Relaxed structures from a DFT study of In on Si's site in Si (Fd-3m)

They can include metastable forms and reference structures, such as a clean host or a free molecule. Learned potentials proposed many of the starting structures, and made any amorphous part.

A periodic cell (InSi215, net moment 1 μB), relaxed in HSE06:
216
Lattice="16.3327 0 0 0 0 16.3327 0 -16.3327 0" pbc="T T T"
Si 0.682 -15.651 0.68
Si 11.569 -15.653 0.679
Si 6.135 -15.649 0.688
Si 3.407 -12.926 0.683
Si 8.85 -12.93 0.68
Si 14.292 -12.93 0.679
Si 0.684 -10.198 0.688
Si 6.126 -10.207 0.681
Si 11.569 -10.211 0.68
Si 3.403 -7.484 0.68
Si 8.846 -7.487 0.681
Si 14.288 -7.497 0.688
Si 0.68 -4.764 0.679
Si 6.122 -4.765 0.68
Si 11.565 -4.768 0.683
Si 3.403 -2.041 0.679
Si 8.837 -2.045 0.688
Si 14.29 -2.044 0.68
Si 4.768 -14.288 2.042
Si 10.21 -14.291 2.041
Si 15.654 -14.29 2.04
Si 2.046 -11.565 2.042
Si 7.488 -11.569 2.042
Si 12.93 -11.571 2.041
Si 4.764 -8.846 2.042
Si 10.208 -8.849 2.042
Si 15.652 -8.847 2.043
Si 2.042 -6.124 2.041
Si 7.485 -6.125 2.042
Si 12.927 -6.129 2.042
Si 4.763 -3.403 2.041
Si 10.204 -3.407 2.042
Si 15.651 -3.405 2.04
Si 2.043 -0.68 2.04
Si 7.486 -0.681 2.043
Si 12.929 -0.682 2.04
Si 3.406 -15.65 3.398
Si 8.841 -15.65 3.395
Si 14.291 -15.652 3.397
Si 0.683 -12.927 3.398
Si 6.127 -12.928 3.405
Si 11.569 -12.93 3.4
Si 3.405 -10.207 3.405
Si 8.848 -10.209 3.403
Si 14.289 -10.202 3.395
Si 0.683 -7.493 3.395
Si 6.125 -7.486 3.403
Si 11.567 -7.488 3.405
Si 3.403 -4.764 3.4
Si 8.846 -4.766 3.405
Si 14.289 -4.768 3.398
Si 0.681 -2.042 3.397
Si 6.132 -2.044 3.395
Si 11.566 -2.044 3.398
Si 15.657 -11.553 4.746
Si 15.648 -6.142 4.746
Si 4.781 -0.676 4.746
Si 10.191 -0.685 4.746
Si 2.045 -14.289 4.758
Si 7.488 -14.29 4.764
Si 12.931 -14.293 4.761
Si 4.765 -11.569 4.765
Si 10.21 -11.571 4.765
Si 2.043 -8.845 4.764
Si 7.486 -8.847 4.765
Si 12.929 -8.849 4.764
Si 4.762 -6.123 4.765
Si 10.208 -6.126 4.765
Si 2.041 -3.402 4.761
Si 7.484 -3.404 4.764
Si 12.928 -3.406 4.758
Si 15.652 -0.681 4.758
Si 0.682 -15.651 6.113
Si 6.127 -15.651 6.124
Si 11.543 -15.655 6.095
Si 3.403 -12.93 6.125
Si 8.848 -12.93 6.125
Si 14.294 -12.904 6.095
Si 0.682 -10.206 6.124
Si 6.125 -10.208 6.125
Si 11.569 -10.209 6.125
Si 3.404 -7.485 6.125
Si 8.847 -7.486 6.125
Si 14.29 -7.488 6.124
Si 0.678 -4.79 6.095
Si 6.124 -4.765 6.125
Si 11.569 -4.764 6.125
Si 3.429 -2.04 6.095
Si 8.845 -2.044 6.124
Si 14.29 -2.043 6.113
Si 4.764 -14.292 7.487
Si 10.209 -14.295 7.486
Si 15.655 -14.259 7.451
Si 2.042 -11.569 7.487
Si 7.487 -11.57 7.486
Si 12.934 -11.57 7.486
Si 4.764 -8.846 7.486
Si 10.209 -8.848 7.486
Si 15.652 -8.847 7.485
Si 2.038 -6.124 7.486
Si 7.485 -6.125 7.486
Si 12.93 -6.125 7.487
Si 4.763 -3.399 7.486
Si 10.208 -3.403 7.487
Si 15.65 -3.436 7.451
Si 2.074 -0.678 7.451
Si 7.486 -0.681 7.485
Si 12.898 -0.684 7.451
Si 14.199 -15.56 8.714
Si 0.773 -2.134 8.714
Si 8.846 -15.654 8.848
Si 6.127 -12.928 8.847
Si 11.558 -12.919 8.847
Si 3.405 -10.207 8.847
Si 8.844 -10.205 8.845
Si 14.293 -10.208 8.848
Si 0.679 -7.487 8.848
Si 6.129 -7.49 8.845
Si 11.567 -7.488 8.847
Si 3.414 -4.776 8.846
Si 8.845 -4.766 8.847
Si 6.126 -2.041 8.848
Si 3.402 -15.649 8.851
Si 0.684 -12.931 8.851
Si 14.288 -4.764 8.851
Si 11.57 -2.045 8.851
Si 2.08 -14.253 10.224
Si 7.487 -14.291 10.208
Si 12.921 -14.282 10.208
Si 10.2 -11.562 10.211
Si 15.656 -11.568 10.208
Si 4.784 -11.549 10.208
Si 2.042 -8.847 10.208
Si 7.486 -8.847 10.209
Si 12.93 -8.848 10.208
Si 4.772 -6.133 10.211
Si 10.188 -6.145 10.208
Si 15.649 -6.126 10.208
Si 2.051 -3.412 10.208
Si 7.486 -3.403 10.208
Si 12.892 -3.442 10.224
Si 4.765 -0.678 10.208
Si 10.207 -0.684 10.208
In 15.653 -0.681 10.24
Si 6.126 -15.65 11.571
Si 11.575 -15.664 11.569
Si 3.434 -12.899 11.568
Si 8.848 -12.932 11.57
Si 14.303 -12.936 11.569
Si 0.683 -10.207 11.571
Si 6.135 -10.199 11.571
Si 11.571 -10.21 11.57
Si 3.401 -7.485 11.57
Si 8.838 -7.496 11.571
Si 14.289 -7.487 11.571
Si 0.669 -4.758 11.569
Si 6.124 -4.763 11.57
Si 11.538 -4.796 11.568
Si 3.397 -2.03 11.569
Si 8.846 -2.044 11.571
Si 0.785 -15.548 11.66
Si 14.187 -2.146 11.66
Si 4.768 -14.287 12.933
Si 10.213 -14.296 12.927
Si 2.046 -11.565 12.934
Si 7.489 -11.569 12.931
Si 12.935 -11.574 12.927
Si 4.765 -8.845 12.931
Si 10.207 -8.85 12.931
Si 15.652 -8.847 12.93
Si 2.037 -6.121 12.927
Si 7.483 -6.126 12.931
Si 12.926 -6.129 12.934
Si 4.759 -3.398 12.927
Si 10.204 -3.407 12.934
Si 7.486 -0.681 12.931
Si 15.67 -14.261 12.967
Si 15.634 -3.434 12.967
Si 2.072 -0.663 12.967
Si 12.9 -0.699 12.967
Si 3.43 -15.65 14.319
Si 8.848 -15.654 14.291
Si 14.296 -15.658 14.285
Si 0.683 -12.903 14.32
Si 6.129 -12.928 14.293
Si 11.573 -12.934 14.288
Si 3.405 -10.204 14.293
Si 8.849 -10.21 14.292
Si 14.292 -10.209 14.291
Si 0.68 -7.485 14.291
Si 6.123 -7.485 14.292
Si 11.567 -7.49 14.293
Si 3.399 -4.76 14.288
Si 8.843 -4.766 14.293
Si 14.289 -4.792 14.32
Si 0.676 -2.037 14.285
Si 6.124 -2.041 14.291
Si 11.542 -2.044 14.32
Si 12.934 -14.296 15.649
Si 2.038 -3.399 15.649
Si 2.046 -14.287 15.658
Si 7.489 -14.29 15.652
Si 4.766 -11.567 15.652
Si 10.211 -11.572 15.651
Si 15.653 -11.551 15.67
Si 12.929 -8.851 15.652
Si 2.044 -8.844 15.652
Si 7.486 -8.847 15.653
Si 4.761 -6.123 15.651
Si 10.206 -6.127 15.652
Si 15.651 -6.143 15.67
Si 7.483 -3.405 15.652
Si 12.926 -3.408 15.658
Si 4.782 -0.68 15.67
Si 10.19 -0.682 15.67
Si 15.652 -0.681 15.655

A periodic cell (InSi215, charge -1), relaxed in HSE06:
216
Lattice="16.3327 0 0 0 0 16.3327 0 -16.3327 0" pbc="T T T"
Si 0.681 -15.652 0.68
Si 6.133 -15.65 0.689
Si 11.568 -15.652 0.681
Si 3.403 -12.93 0.681
Si 8.848 -12.929 0.679
Si 14.29 -12.93 0.681
Si 0.682 -10.2 0.689
Si 6.125 -10.208 0.68
Si 11.568 -10.209 0.679
Si 3.403 -7.485 0.679
Si 8.847 -7.486 0.68
Si 14.289 -7.494 0.689
Si 0.681 -4.764 0.681
Si 6.124 -4.764 0.679
Si 11.568 -4.764 0.681
Si 3.403 -2.042 0.681
Si 8.838 -2.044 0.689
Si 14.291 -2.042 0.68
Si 4.764 -14.29 2.043
Si 10.208 -14.29 2.041
Si 15.652 -14.291 2.042
Si 2.043 -11.569 2.043
Si 7.486 -11.569 2.042
Si 12.929 -11.569 2.041
Si 4.763 -8.847 2.042
Si 10.208 -8.847 2.042
Si 15.652 -8.847 2.042
Si 2.043 -6.125 2.041
Si 7.486 -6.125 2.042
Si 12.929 -6.125 2.043
Si 4.764 -3.404 2.041
Si 10.208 -3.404 2.043
Si 15.652 -3.403 2.042
Si 2.042 -0.681 2.042
Si 7.486 -0.681 2.042
Si 12.93 -0.681 2.042
Si 3.403 -15.652 3.403
Si 8.838 -15.65 3.394
Si 14.291 -15.652 3.404
Si 0.681 -12.93 3.403
Si 6.124 -12.929 3.404
Si 11.568 -12.93 3.402
Si 3.403 -10.209 3.404
Si 8.847 -10.208 3.403
Si 14.289 -10.2 3.394
Si 0.682 -7.494 3.394
Si 6.125 -7.486 3.403
Si 11.568 -7.485 3.404
Si 3.403 -4.764 3.402
Si 8.848 -4.764 3.404
Si 14.29 -4.764 3.403
Si 0.681 -2.042 3.404
Si 6.133 -2.044 3.394
Si 11.568 -2.042 3.403
Si 15.651 -11.552 4.746
Si 15.653 -6.142 4.746
Si 4.781 -0.681 4.746
Si 10.19 -0.68 4.746
Si 2.037 -14.296 4.768
Si 7.485 -14.29 4.764
Si 12.928 -14.289 4.763
Si 4.762 -11.571 4.766
Si 10.208 -11.569 4.764
Si 2.043 -8.848 4.764
Si 7.486 -8.847 4.764
Si 12.929 -8.846 4.764
Si 4.764 -6.125 4.764
Si 10.21 -6.123 4.766
Si 2.044 -3.405 4.763
Si 7.487 -3.404 4.764
Si 12.934 -3.398 4.768
Si 15.652 -0.681 4.766
Si 0.677 -15.655 6.133
Si 6.125 -15.652 6.124
Si 11.543 -15.657 6.099
Si 3.4 -12.933 6.127
Si 8.846 -12.93 6.124
Si 14.296 -12.905 6.099
Si 0.681 -10.208 6.124
Si 6.124 -10.209 6.124
Si 11.568 -10.207 6.124
Si 3.403 -7.487 6.124
Si 8.848 -7.485 6.124
Si 14.29 -7.486 6.124
Si 0.676 -4.789 6.099
Si 6.126 -4.764 6.124
Si 11.571 -4.761 6.127
Si 3.428 -2.037 6.099
Si 8.847 -2.042 6.124
Si 14.294 -2.038 6.133
Si 4.759 -14.296 7.49
Si 10.207 -14.289 7.484
Si 15.634 -14.263 7.457
Si 2.037 -11.573 7.49
Si 7.485 -11.569 7.485
Si 12.928 -11.568 7.484
Si 4.764 -8.848 7.485
Si 10.208 -8.846 7.485
Si 15.652 -8.847 7.486
Si 2.044 -6.126 7.484
Si 7.487 -6.125 7.485
Si 12.934 -6.121 7.49
Si 4.765 -3.405 7.484
Si 10.212 -3.398 7.49
Si 15.67 -3.431 7.457
Si 2.07 -0.698 7.457
Si 7.486 -0.681 7.486
Si 12.901 -0.663 7.457
Si 8.848 -15.652 8.847
Si 14.199 -15.56 8.755
Si 6.125 -12.93 8.846
Si 3.403 -10.208 8.846
Si 8.838 -10.2 8.845
Si 14.291 -10.209 8.847
Si 0.681 -7.485 8.847
Si 6.133 -7.494 8.845
Si 11.568 -7.486 8.846
Si 8.847 -4.764 8.846
Si 0.772 -2.133 8.755
Si 6.124 -2.042 8.847
Si 3.394 -15.655 8.85
Si 0.677 -12.939 8.85
Si 11.543 -12.905 8.851
Si 3.428 -4.789 8.851
Si 14.294 -4.755 8.85
Si 11.577 -2.038 8.85
Si 2.07 -14.263 10.226
Si 7.486 -14.291 10.208
Si 12.901 -14.262 10.19
Si 4.781 -11.552 10.209
Si 10.19 -11.551 10.207
Si 15.652 -11.571 10.208
Si 2.042 -8.847 10.208
Si 7.486 -8.847 10.208
Si 12.93 -8.847 10.208
Si 4.781 -6.142 10.207
Si 10.19 -6.142 10.209
Si 15.652 -6.123 10.208
Si 2.07 -3.431 10.19
Si 7.486 -3.403 10.208
Si 12.901 -3.431 10.226
Si 4.762 -0.681 10.208
Si 10.21 -0.681 10.208
In 15.652 -0.681 10.208
Si 6.124 -15.652 11.569
Si 11.577 -15.655 11.566
Si 3.428 -12.905 11.564
Si 8.847 -12.93 11.57
Si 14.294 -12.939 11.566
Si 0.681 -10.209 11.569
Si 6.133 -10.2 11.571
Si 11.568 -10.208 11.57
Si 3.403 -7.486 11.57
Si 8.838 -7.494 11.571
Si 14.291 -7.485 11.569
Si 0.677 -4.755 11.566
Si 6.125 -4.764 11.57
Si 11.543 -4.789 11.564
Si 3.394 -2.038 11.566
Si 8.848 -2.042 11.569
Si 0.772 -15.56 11.661
Si 14.199 -2.134 11.661
Si 4.765 -14.289 12.932
Si 10.212 -14.296 12.926
Si 2.044 -11.568 12.932
Si 7.487 -11.569 12.931
Si 12.934 -11.573 12.926
Si 4.764 -8.846 12.931
Si 10.208 -8.848 12.931
Si 15.652 -8.847 12.93
Si 2.037 -6.121 12.926
Si 7.485 -6.125 12.931
Si 12.928 -6.126 12.932
Si 4.759 -3.398 12.926
Si 10.207 -3.405 12.932
Si 7.486 -0.681 12.93
Si 15.67 -14.262 12.959
Si 15.634 -3.431 12.959
Si 2.07 -0.663 12.959
Si 12.901 -0.698 12.959
Si 3.428 -15.657 14.317
Si 8.847 -15.652 14.292
Si 14.294 -15.655 14.283
Si 0.676 -12.905 14.317
Si 6.126 -12.93 14.292
Si 11.572 -12.933 14.289
Si 3.403 -10.207 14.292
Si 8.848 -10.209 14.292
Si 14.29 -10.208 14.292
Si 0.681 -7.486 14.292
Si 6.124 -7.485 14.292
Si 11.568 -7.487 14.292
Si 3.4 -4.761 14.289
Si 8.846 -4.764 14.292
Si 14.296 -4.789 14.317
Si 0.677 -2.038 14.283
Si 6.125 -2.042 14.292
Si 11.543 -2.037 14.317
Si 12.934 -14.296 15.648
Si 2.037 -3.398 15.648
Si 2.044 -14.289 15.653
Si 7.487 -14.29 15.652
Si 4.764 -11.569 15.652
Si 10.21 -11.571 15.65
Si 15.653 -11.551 15.67
Si 2.043 -8.846 15.652
Si 7.486 -8.847 15.652
Si 12.929 -8.848 15.652
Si 4.762 -6.123 15.65
Si 10.208 -6.125 15.652
Si 15.651 -6.142 15.67
Si 7.485 -3.404 15.652
Si 12.928 -3.405 15.653
Si 4.781 -0.68 15.67
Si 10.19 -0.681 15.67
Si 15.652 -0.681 15.65

A periodic cell (InSi215, charge -1), relaxed in HSE06:
216
Lattice="16.3327 0 0 0 0 16.3327 0 -16.3327 0" pbc="T T T"
Si 0.681 -15.652 0.679
Si 6.133 -15.65 0.688
Si 11.569 -15.651 0.68
Si 3.403 -12.929 0.681
Si 8.848 -12.929 0.679
Si 14.291 -12.929 0.68
Si 0.683 -10.199 0.688
Si 6.125 -10.208 0.68
Si 11.568 -10.209 0.679
Si 3.404 -7.485 0.679
Si 8.847 -7.486 0.68
Si 14.289 -7.494 0.688
Si 0.681 -4.764 0.68
Si 6.124 -4.764 0.679
Si 11.569 -4.764 0.681
Si 3.403 -2.042 0.68
Si 8.839 -2.043 0.688
Si 14.291 -2.042 0.679
Si 4.764 -14.29 2.042
Si 10.208 -14.29 2.04
Si 15.652 -14.291 2.041
Si 2.043 -11.569 2.042
Si 7.486 -11.569 2.041
Si 12.929 -11.569 2.04
Si 4.764 -8.847 2.041
Si 10.208 -8.847 2.041
Si 15.652 -8.847 2.041
Si 2.043 -6.125 2.04
Si 7.486 -6.124 2.041
Si 12.929 -6.125 2.042
Si 4.764 -3.404 2.04
Si 10.208 -3.404 2.042
Si 15.652 -3.403 2.041
Si 2.042 -0.68 2.041
Si 7.486 -0.68 2.041
Si 12.93 -0.68 2.041
Si 3.403 -15.652 3.402
Si 8.839 -15.65 3.394
Si 14.291 -15.652 3.403
Si 0.681 -12.929 3.402
Si 6.124 -12.929 3.403
Si 11.569 -12.929 3.401
Si 3.404 -10.209 3.403
Si 8.847 -10.208 3.402
Si 14.289 -10.2 3.394
Si 0.683 -7.494 3.394
Si 6.125 -7.486 3.402
Si 11.569 -7.485 3.403
Si 3.403 -4.764 3.401
Si 8.848 -4.764 3.403
Si 14.291 -4.764 3.402
Si 0.681 -2.042 3.403
Si 6.133 -2.043 3.394
Si 11.569 -2.042 3.402
Si 15.652 -11.551 4.746
Si 15.653 -6.142 4.746
Si 4.781 -0.681 4.746
Si 10.191 -0.68 4.746
Si 2.037 -14.295 4.767
Si 7.485 -14.29 4.763
Si 12.928 -14.289 4.762
Si 4.762 -11.571 4.765
Si 10.208 -11.569 4.763
Si 2.043 -8.848 4.763
Si 7.486 -8.847 4.763
Si 12.929 -8.846 4.763
Si 4.764 -6.125 4.763
Si 10.21 -6.123 4.765
Si 2.044 -3.405 4.762
Si 7.487 -3.404 4.763
Si 12.935 -3.398 4.767
Si 15.652 -0.68 4.765
Si 0.678 -15.655 6.133
Si 6.125 -15.652 6.124
Si 11.544 -15.657 6.099
Si 3.4 -12.933 6.127
Si 8.846 -12.929 6.124
Si 14.296 -12.904 6.099
Si 0.681 -10.208 6.124
Si 6.124 -10.209 6.123
Si 11.569 -10.207 6.124
Si 3.403 -7.487 6.124
Si 8.848 -7.485 6.123
Si 14.291 -7.486 6.124
Si 0.676 -4.789 6.099
Si 6.126 -4.764 6.124
Si 11.572 -4.761 6.127
Si 3.428 -2.037 6.099
Si 8.847 -2.042 6.124
Si 14.294 -2.038 6.133
Si 4.76 -14.295 7.49
Si 10.207 -14.289 7.483
Si 15.635 -14.262 7.457
Si 2.037 -11.573 7.49
Si 7.485 -11.569 7.484
Si 12.928 -11.568 7.483
Si 4.764 -8.848 7.484
Si 10.208 -8.846 7.484
Si 15.652 -8.847 7.485
Si 2.044 -6.126 7.483
Si 7.487 -6.125 7.484
Si 12.935 -6.12 7.49
Si 4.765 -3.405 7.483
Si 10.212 -3.398 7.49
Si 15.67 -3.431 7.457
Si 2.07 -0.698 7.457
Si 7.486 -0.68 7.485
Si 12.902 -0.663 7.457
Si 3.394 -15.655 8.849
Si 8.848 -15.652 8.846
Si 14.2 -15.56 8.755
Si 0.678 -12.938 8.849
Si 6.125 -12.929 8.846
Si 3.403 -10.208 8.846
Si 8.839 -10.199 8.844
Si 14.291 -10.209 8.846
Si 0.681 -7.485 8.846
Si 6.133 -7.494 8.844
Si 11.569 -7.486 8.846
Si 8.847 -4.764 8.846
Si 14.295 -4.755 8.849
Si 0.772 -2.133 8.755
Si 6.124 -2.042 8.846
Si 11.578 -2.038 8.849
Si 11.544 -12.904 8.851
Si 3.429 -4.789 8.851
Si 2.071 -14.262 10.225
Si 7.486 -14.291 10.207
Si 12.902 -14.262 10.189
Si 4.781 -11.551 10.208
Si 10.191 -11.551 10.207
Si 15.652 -11.571 10.207
Si 2.042 -8.847 10.207
Si 7.486 -8.847 10.207
Si 12.93 -8.847 10.207
Si 4.782 -6.142 10.207
Si 10.191 -6.142 10.208
Si 15.652 -6.123 10.207
Si 2.07 -3.431 10.189
Si 7.486 -3.403 10.207
Si 12.902 -3.431 10.225
Si 4.762 -0.68 10.207
Si 10.21 -0.68 10.207
In 15.652 -0.681 10.208
Si 6.124 -15.652 11.569
Si 11.578 -15.655 11.565
Si 3.428 -12.904 11.564
Si 8.847 -12.929 11.569
Si 14.294 -12.939 11.565
Si 0.681 -10.209 11.569
Si 6.133 -10.199 11.57
Si 11.569 -10.208 11.569
Si 3.403 -7.486 11.569
Si 8.839 -7.494 11.57
Si 14.291 -7.485 11.569
Si 0.678 -4.755 11.565
Si 6.125 -4.764 11.569
Si 11.544 -4.789 11.564
Si 3.394 -2.038 11.565
Si 8.848 -2.042 11.569
Si 0.773 -15.56 11.66
Si 14.199 -2.134 11.66
Si 4.765 -14.289 12.932
Si 10.212 -14.295 12.925
Si 2.044 -11.568 12.932
Si 7.487 -11.569 12.931
Si 12.935 -11.573 12.925
Si 4.764 -8.846 12.931
Si 10.208 -8.848 12.931
Si 15.652 -8.847 12.93
Si 2.037 -6.12 12.925
Si 7.485 -6.125 12.931
Si 12.928 -6.126 12.932
Si 4.76 -3.398 12.925
Si 10.207 -3.404 12.932
Si 7.486 -0.68 12.93
Si 15.67 -14.262 12.958
Si 15.635 -3.431 12.958
Si 2.071 -0.663 12.958
Si 12.901 -0.698 12.958
Si 3.428 -15.657 14.316
Si 8.847 -15.651 14.291
Si 14.295 -15.655 14.282
Si 0.676 -12.904 14.316
Si 6.126 -12.929 14.291
Si 11.572 -12.932 14.288
Si 3.403 -10.207 14.291
Si 8.848 -10.209 14.291
Si 14.291 -10.208 14.291
Si 0.681 -7.486 14.291
Si 6.124 -7.485 14.291
Si 11.569 -7.487 14.291
Si 3.4 -4.761 14.288
Si 8.846 -4.764 14.291
Si 14.296 -4.789 14.316
Si 0.678 -2.038 14.282
Si 6.125 -2.042 14.291
Si 11.544 -2.037 14.316
Si 12.935 -14.295 15.647
Si 10.21 -11.571 15.65
Si 4.762 -6.123 15.65
Si 2.037 -3.398 15.647
Si 15.652 -0.68 15.65
Si 2.044 -14.289 15.653
Si 7.487 -14.29 15.652
Si 4.764 -11.569 15.652
Si 15.653 -11.551 15.669
Si 2.043 -8.846 15.652
Si 7.486 -8.847 15.651
Si 12.929 -8.848 15.652
Si 10.208 -6.124 15.651
Si 15.652 -6.142 15.669
Si 7.485 -3.404 15.652
Si 12.928 -3.405 15.653
Si 4.782 -0.68 15.669
Si 10.19 -0.681 15.669
